Relaxed structures: Mg3Zr on amorphous HfO2

The learned potential PET-MAD made the oxide and the electrode by melting and quenching. DFT then relaxed the atoms toward forces of 0.1 eV/Å.

A periodic stack of oxide and electrode (Hf42Mg39O84Zr13), relaxed in r2SCAN:
178
Lattice="10.5 0 0 0 10.5 0 0 0 26.1401" pbc="T T T"
O 6.252 4.949 0.238
O 6.882 0.887 0.286
Hf 8.239 5.541 0.33
Hf 2.811 1.99 0.441
O 1.421 6.013 0.492
O 3.791 3.832 0.603
Hf 6.297 2.941 1.041
O 8.273 3.535 1.004
O 4.134 8.678 1.112
Hf 5.306 10.32 1.057
O 9.403 8.255 1.157
Hf 5.554 6.835 1.316
O 6.72 8.751 1.298
O 1.489 8.451 1.485
O 1.963 0.562 1.555
O 9.762 5.499 1.629
O 4.629 1.683 1.716
Hf 0.064 10.002 1.77
Hf 10.354 3.561 1.893
O 3.482 6.468 2
O 1.931 3.013 2.135
O 7.416 6.297 2.123
O 10.206 1.601 2.435
Hf 0.603 6.818 2.408
O 5.495 4.382 2.531
Hf 3.395 4.468 2.671
O 8.601 10.124 2.762
O 6.937 2.192 2.946
Hf 7.798 8.173 3.059
O 5.355 10.109 3.051
O 5.463 7.527 3.298
Hf 3.708 8.54 3.281
O 0.998 4.954 3.372
Hf 1.878 1.371 3.568
O 9.739 7.726 3.644
O 0.746 10.117 3.672
O 9.09 3.574 3.791
Hf 7.124 4.417 3.809
Hf 8.654 1.312 3.851
Hf 5.248 1.385 4.109
O 3.565 2.762 4.095
O 1.874 7.655 4.058
O 3.319 0.038 4.225
O 3.598 5.362 4.423
O 7.16 6.065 4.763
O 7.316 8.648 4.905
O 0.767 2.314 4.967
O 7.026 0.864 5.097
O 5.955 3.462 5.107
Hf 0.229 4.265 5.242
Hf 0.266 8.833 5.227
O 3.921 8.169 5.338
O 9.468 0.249 5.467
O 0.427 6.498 5.841
Hf 2.546 6.527 5.772
Hf 5.883 7.269 5.771
Hf 4.165 3.924 5.94
O 4.532 1.327 6.112
O 2.075 4.504 6.251
O 9.052 4.585 6.311
O 1.577 9.991 6.262
Hf 7.781 9.936 6.401
Hf 3.618 9.994 6.411
O 4.56 5.837 6.561
O 9.36 8.544 6.697
O 5.68 9.278 6.719
Mg 0.356 1.163 6.797
Hf 9.164 6.504 7.121
O 7.145 6.98 7.3
Mg 5.775 1.738 7.655
Zr 8.54 3.465 8.046
Mg 1.592 4.383 8.231
Mg 5.818 9.092 8.658
Mg 2.754 1.591 8.85
Mg 6.821 6.155 9.172
Mg 1.511 7.221 9.242
Mg 8.067 0.615 9.5
Mg 4.546 3.839 9.482
Mg 8.848 8.33 9.575
Zr 10.477 2.544 9.794
Zr 9.667 5.452 10.066
Mg 3.421 9.255 10.122
Mg 5.271 1.07 10.583
Mg 0.445 10.041 10.642
Mg 7.47 3.333 10.983
Mg 4.292 6.352 11.068
Zr 1.883 4.369 11.379
Zr 6.373 8.646 11.439
Mg 2.386 1.417 11.721
Mg 7.13 5.884 12.491
Mg 9.225 8.322 12.517
Zr 2.024 7.763 12.615
Zr 7.307 0.739 12.716
Mg 10.226 2.533 12.842
Zr 4.649 3.259 12.831
Mg 10.05 5.494 13.147
Zr 4.465 10.075 13.131
Mg 0.601 10.352 13.749
Mg 4.694 6.927 14.011
Mg 7.449 3.457 14.216
Zr 2.183 5.178 14.471
Mg 6.986 8.882 14.606
Zr 2.695 1.938 14.669
Mg 0.291 7.793 15.021
Zr 5.574 1.075 15.317
Zr 3.062 9.301 15.503
Mg 8.655 0.963 15.599
Mg 10.237 3.604 15.558
Mg 8.234 6.072 15.577
Mg 4.721 4.029 15.806
Mg 0.821 0.542 16.869
Mg 3.552 6.559 16.933
Mg 7.19 3.455 17.247
Mg 2.082 3.605 17.237
Mg 8.818 8.705 17.236
Mg 0.591 6.147 17.257
Mg 3.622 1.204 17.718
Mg 5.129 8.997 17.817
Mg 9.675 2.552 18.458
O 8.377 3.991 18.751
Mg 4.466 4.221 18.886
O 8.244 8.014 19.018
O 0.09 6.218 19.134
Hf 8.482 5.891 19.262
O 3.453 1.088 19.738
O 5.508 9.283 19.851
Hf 1.655 2.114 20.233
O 6.658 5.868 20.157
Hf 7.5 9.302 20.303
O 10.138 2.084 20.387
O 1.699 4.06 20.579
O 4.557 3.775 20.829
Hf 0.847 5.96 20.948
Hf 4.7 0.244 20.958
O 6.832 0.754 20.987
O 9.228 10.187 21.068
O 9.305 5.651 21.205
Hf 6.167 4.727 21.624
O 2.824 6.114 21.613
Hf 8.621 1.588 21.704
O 7.642 3.403 21.872
O 3.217 9.665 21.948
O 0.81 7.813 21.95
O 7.781 8.316 21.995
O 2.51 2.039 22.158
Hf 3.016 4.072 22.24
Hf 9.867 9.017 22.579
Hf 3.016 7.762 22.784
O 4.875 0.885 22.947
Hf 9.081 4.644 22.922
O 0.677 4.957 22.863
O 4.988 7.626 22.925
O 4.754 4.816 23.099
O 9.762 2.739 23.2
O 7.287 5.7 23.173
O 0.407 0.045 23.317
Hf 2.975 0.365 23.683
O 8.163 0.897 23.659
Hf 6.802 7.658 23.652
O 2.147 6.649 24.316
O 8.961 8.459 24.264
Hf 6.281 0.992 24.387
O 2.761 3.925 24.36
O 2.775 9.027 24.524
Hf 10.29 1.448 24.655
O 6.414 9.466 24.747
O 9.486 5.255 24.848
O 1.78 1.385 24.939
Hf 1.075 4.983 24.912
O 5.875 2.888 25.062
Hf 4.657 4.618 25.067
O 4.186 0.707 25.488
O 7.267 7.147 25.637
O 4.443 6.561 25.674
O 0.431 3.193 26.035
Hf 8.184 9.182 25.975
O 9.686 0.171 26.108
Hf 2.694 7.573 26.11

A periodic stack of oxide and electrode (Hf42Mg39O84Zr13), relaxed in r2SCAN:
178
Lattice="10.5 0 0 0 10.5 0 0 0 26.8263" pbc="T T T"
O 2.752 8.003 0.266
Hf 4.865 5.58 0.476
Hf 1.008 1.047 0.595
O 7.299 9.323 0.733
O 9.222 0.829 0.841
Hf 7.953 3.701 0.804
O 9.236 7.489 0.753
O 6.986 5.479 0.979
O 5.14 0.943 1.127
Hf 3.83 2.784 1.083
O 0.473 9.442 1.154
Hf 0.935 7.448 1.272
O 5.211 7.402 1.411
O 1.756 3.168 1.493
Hf 7.253 7.46 1.46
Hf 3.962 9.246 1.472
O 2.566 0.15 1.735
O 4.369 4.587 2.138
O 7.175 2.375 2.204
O 9.507 3.459 2.196
O 0.485 1.239 2.584
O 0.501 5.918 2.577
Hf 8.998 1.513 2.885
O 2.389 8.141 2.877
Hf 5.843 1.055 3.089
O 4.222 2.329 3.098
O 7.624 0.033 3.283
Hf 0.806 3.829 3.343
O 7.661 7.666 3.341
O 4.798 9.733 3.279
Hf 1.119 9.989 3.374
O 10.174 8.466 3.47
O 2.472 4.887 4.063
Hf 9.733 6.529 4.145
Hf 4.363 4.082 4.173
O 7.893 5.398 4.174
O 4.79 6.093 4.491
Hf 2.722 6.876 4.475
O 9.964 0.173 4.598
O 1.395 2.505 4.636
Hf 8.428 9.241 4.636
O 8.768 2.386 4.735
O 2.482 10.397 4.832
O 10.165 4.68 4.953
O 5.724 0.912 5.101
Hf 6.626 6.697 5.123
O 6.09 3.592 5.156
O 0.961 6.881 5.299
O 6.322 8.677 5.373
Hf 4.552 9.693 5.373
Hf 8.15 4.071 5.707
O 8.748 7.478 5.698
O 3.556 8.006 5.924
O 3.689 3.074 5.96
Hf 2.263 1.545 6.069
Hf 9.218 1.22 6.391
O 8.419 9.956 6.553
Hf 5.489 2.234 6.667
Mg 0.616 5.482 6.748
O 7.053 5.571 6.715
O 4.066 0.529 6.917
O 7.517 2.337 6.975
O 0.581 1.352 7.091
Mg 8.872 8.32 7.686
Mg 3.342 7.248 7.803
Mg 3.212 4.055 7.886
Mg 0.157 2.939 8.399
Mg 5.972 5.352 8.366
Mg 4.312 0.481 8.96
Mg 7.551 2.599 9.068
Zr 9.029 5.449 9.238
Mg 6.284 8.254 9.628
Mg 1.351 8.593 9.668
Zr 1.22 5.355 9.782
Mg 9.555 0.414 9.851
Mg 2.1 1.955 10.335
Zr 4.8 3.299 10.363
Mg 4.039 6.447 10.671
Zr 9.115 8.216 10.96
Mg 6.566 0.429 11.069
Mg 6.951 5.553 11.194
Zr 9.874 2.975 11.476
Mg 3.895 9.543 11.678
Mg 0.829 10.42 12.212
Zr 2.152 4.296 12.288
Zr 9.789 5.665 12.261
Mg 1.833 7.377 12.511
Mg 6.957 2.907 12.698
Zr 6.766 8.176 12.722
Zr 3.686 2.093 13.067
Mg 4.934 5.094 13.126
Zr 8.544 0.234 13.478
Zr 9.775 8.122 14.051
Mg 5.523 0.01 14.194
Zr 1.124 2.203 14.534
Mg 7.543 5.772 14.468
Mg 2.447 9.85 14.626
Mg 4.33 7.454 14.691
Mg 0.654 5.474 14.909
Zr 9.094 3.065 14.991
Mg 5.99 3.425 15.431
Mg 3.271 4.46 15.487
Mg 7.285 8.64 15.725
Mg 9.945 0.063 16.038
Mg 3.805 1.617 16.118
Mg 7.103 1.035 16.536
Mg 9.239 6.483 16.941
Mg 1.819 7.758 17.027
Mg 4.613 9.318 17.147
Mg 5.834 6.185 17.2
Mg 0.675 3.582 17.371
Mg 1.824 0.335 17.825
Mg 7.787 3.859 17.827
Mg 4.261 3.366 18.638
O 1.404 0.365 19.758
O 3.743 4.995 19.899
O 4.242 1.966 20.13
Hf 1.759 5.081 20.156
O 0.611 6.755 20.357
Hf 1.028 8.916 20.357
O 9.551 9.315 20.36
Hf 5.464 5.653 20.75
O 1.555 3.102 20.824
O 5.142 7.624 20.783
O 6.328 3.723 20.97
Hf 2.592 1.315 21.073
O 8.036 1.596 21.21
O 6.353 10.172 21.344
Hf 5.943 1.71 21.381
O 2.734 9.54 21.411
O 9.81 4.594 21.503
O 7.488 5.898 21.739
Hf 8.454 10.128 21.74
Hf 9.517 6.769 21.836
Hf 4.689 9.165 21.861
O 2.081 5.141 22.227
Hf 7.98 3.846 22.254
O 0.389 8.294 22.336
O 4.264 0.889 22.47
O 8.022 8.189 22.585
Hf 0.744 3.602 22.711
O 4.882 5.76 22.699
O 1.784 1.78 23.021
O 6.707 2.325 23.168
O 9.759 0.139 23.256
O 9.458 2.932 23.508
O 9.683 6.041 23.643
Hf 6.66 6.844 23.569
O 5.178 8.399 23.635
Hf 3.205 5.381 23.904
O 7.094 4.744 23.994
Hf 0.732 9.328 23.991
O 4.078 3.422 24.156
O 2.364 7.206 24.2
Hf 3.324 1.428 24.377
O 1.498 4.246 24.527
O 2.69 9.91 24.475
Hf 5.991 3.241 24.787
Hf 9.308 1.527 24.948
O 5.241 1.247 25.048
Hf 3.72 8.213 25.218
O 4.683 6.339 25.335
O 10.178 8.285 25.278
O 8.037 10.42 25.322
O 7.506 7.122 25.359
Hf 9.365 6.402 25.548
O 0.25 0.146 25.636
O 7.621 2.406 25.978
O 0.132 2.495 26.174
O 2.756 1.771 26.334
Hf 6.342 0.304 26.397
O 4.87 9.42 26.427
Hf 1.128 4.218 26.516
O 9.338 4.623 26.479
O 0.804 6.201 26.559
O 3.138 4.606 26.704
O 5.519 3.606 26.813
Hf 9.233 9.474 26.771

A periodic stack of oxide and electrode (Hf42Mg39O84Zr13), relaxed in r2SCAN:
178
Lattice="10.5 0 0 0 10.5 0 0 0 26.4529" pbc="T T T"
Hf 3.672 4.243 0.107
Hf 8.502 4.901 0.137
Hf 8.551 9.709 0.259
Hf 5.82 7.056 0.441
O 9.939 8.308 0.636
O 2.233 0.429 0.69
O 2.237 5.506 1.043
O 5.346 3.354 1.108
O 10.301 5.328 1.135
O 7.431 1.002 1.207
O 1.827 8.094 1.202
O 6.914 8.869 1.188
O 4.829 0.623 1.294
O 7.472 6.133 1.368
O 4.337 8.308 1.402
O 0.268 2.481 1.571
O 4.674 5.809 1.712
O 2.94 3.063 1.831
O 8.269 3.729 1.903
O 9.448 10.33 2.165
Hf 1.165 4.189 2.398
Hf 3.11 6.997 2.398
Hf 3.142 0.923 2.517
Hf 8.888 1.862 2.458
Hf 0.215 8.664 2.567
Hf 6.282 10.203 2.644
Hf 4.839 4.12 2.909
Hf 8.293 5.543 3.216
O 1.739 10.028 3.156
O 9.318 7.324 3.388
O 1.421 7.067 3.583
O 10 4.428 3.733
O 2.928 4.829 3.692
O 4.5 10.25 3.694
O 7.198 1.296 3.77
O 6.342 5.008 3.831
O 2.292 1.81 4.09
O 4.687 2.645 4.22
O 3.972 7.366 4.178
O 7.13 9.264 4.164
O 9.803 1.577 4.353
O 10.214 9.426 4.704
Hf 1.241 0.345 5.007
Hf 8.392 0.037 5.104
O 8.043 6.097 5.204
Hf 10.421 3.376 5.406
Hf 2.395 6.361 5.358
Hf 4.411 8.899 5.424
Hf 2.9 3.291 5.465
Hf 9.383 7.586 5.515
Hf 5.839 1.864 5.753
Hf 6.134 5.647 5.947
O 4.059 5.116 6.108
O 2.648 9.972 6.073
O 1.421 4.653 6.176
O 1.147 1.97 6.34
O 6.508 3.645 6.301
O 0.674 7.184 6.29
O 5.752 7.622 6.295
O 7.748 1.327 6.45
O 8.45 9.016 6.532
O 5.437 10.371 6.513
O 4.048 2.192 6.712
Mg 8.106 3.249 7.432
Mg 1.978 8.402 7.444
Mg 6.724 8.924 7.469
Mg 3.803 0.517 7.726
Zr 0.334 5.455 7.997
Mg 3.706 5.393 8.216
Mg 0.694 2.193 8.36
Mg 7.1 6.001 9.15
Mg 9.504 8.482 9.451
Zr 4.425 8.374 9.578
Mg 7.16 0.48 9.789
Mg 1.873 10.117 10.021
Mg 5.642 3.185 10.09
Zr 1.968 6.916 10.119
Mg 8.962 3.389 10.264
Zr 1.667 4.018 10.805
Zr 4.509 5.855 11.239
Mg 9.825 5.95 11.215
Mg 9.75 0.803 11.278
Mg 4.64 0.492 11.361
Zr 6.715 8.226 11.42
Mg 7.182 4.845 12.303
Mg 0.257 8.654 12.354
Zr 3.518 8.464 12.557
Mg 1.85 1.007 12.663
Mg 7.103 1.826 12.926
Zr 3.988 3.344 12.987
Zr 1.927 5.909 13.247
Zr 10.181 3.531 13.275
Mg 8.748 6.881 13.875
Mg 5.272 6.302 14.175
Mg 9.716 0.545 14.297
Mg 6.779 9.309 14.262
Zr 4.396 0.871 14.436
Zr 1.933 2.792 15.102
Mg 1.526 8.746 15.094
Mg 7.535 4.159 15.165
Mg 0.022 5.26 15.796
Zr 4.625 3.501 16.074
Mg 6.963 1.218 16.176
Mg 4.478 8.793 16.222
Mg 2.892 5.96 16.255
Mg 9.766 2.541 16.536
Mg 5.988 6.198 17.168
Mg 1.815 0.534 17.347
Mg 9.51 10.207 17.273
Mg 0.196 7.506 17.695
Mg 4.584 1.059 18.097
Mg 2.06 3.478 18.18
Mg 7.094 8.762 18.188
Mg 8.625 5.099 18.53
Mg 5.361 4 19.031
O 0.588 7.588 19.623
O 9.112 3.559 19.726
O 1.328 2.824 19.992
O 3.275 8.842 20.131
Hf 1.407 9.45 20.06
O 4.821 0.736 20.201
Hf 10.067 1.916 20.231
O 6.875 8.866 20.296
O 3.811 3.942 20.367
O 8.7 5.946 20.437
O 6.558 3.771 20.639
O 10.087 10.336 20.582
O 7.994 1.276 20.692
Hf 2.967 1.996 20.811
O 4.956 6.939 21.01
Hf 6.984 6.955 21.057
Hf 4.895 9.266 21.067
Hf 6.185 1.904 21.35
Hf 0.042 6.789 21.34
Hf 3.633 5.49 21.515
O 2.099 0.342 21.634
Hf 8.392 4.137 21.567
Hf 8.364 9.96 21.583
O 1.651 5.618 21.858
O 8.909 7.912 22.065
O 1.042 8.375 22.121
O 9.804 2.789 22.227
O 6.381 0.046 22.324
O 4.439 1.969 22.407
O 2.164 3.012 22.74
O 7.195 5.59 22.703
O 9.731 5.421 22.815
O 6.565 8.054 22.882
O 4.076 9.291 22.937
O 7.21 2.915 23.03
O 4.499 4.858 23.075
O 9.048 0.242 23.214
Hf 2.119 9.519 23.283
Hf 0.816 4.288 23.519
Hf 8.285 7.027 23.913
Hf 3.363 1.991 24.065
Hf 8.684 1.894 24.204
Hf 6.062 4.55 24.233
Hf 6.039 9.565 24.157
O 1.791 0.687 24.449
O 1.586 5.541 24.842
O 10.26 3.095 24.898
O 7.076 0.687 25.046
O 7.878 8.688 25.014
O 4.859 3.019 25.075
O 2.125 8.482 25.081
O 4.459 0.41 25.154
O 7.119 6.001 25.285
O 9.573 6.305 25.327
O 5.075 8.384 25.488
O 2.349 3.032 25.568
O 7.506 3.354 25.596
O 4.805 5.589 25.664
O 9.636 0.777 25.864
Hf 0.892 1.674 26.174
Hf 0.84 6.706 26.295
Hf 5.913 1.717 26.379
Hf 3.404 9.364 26.356
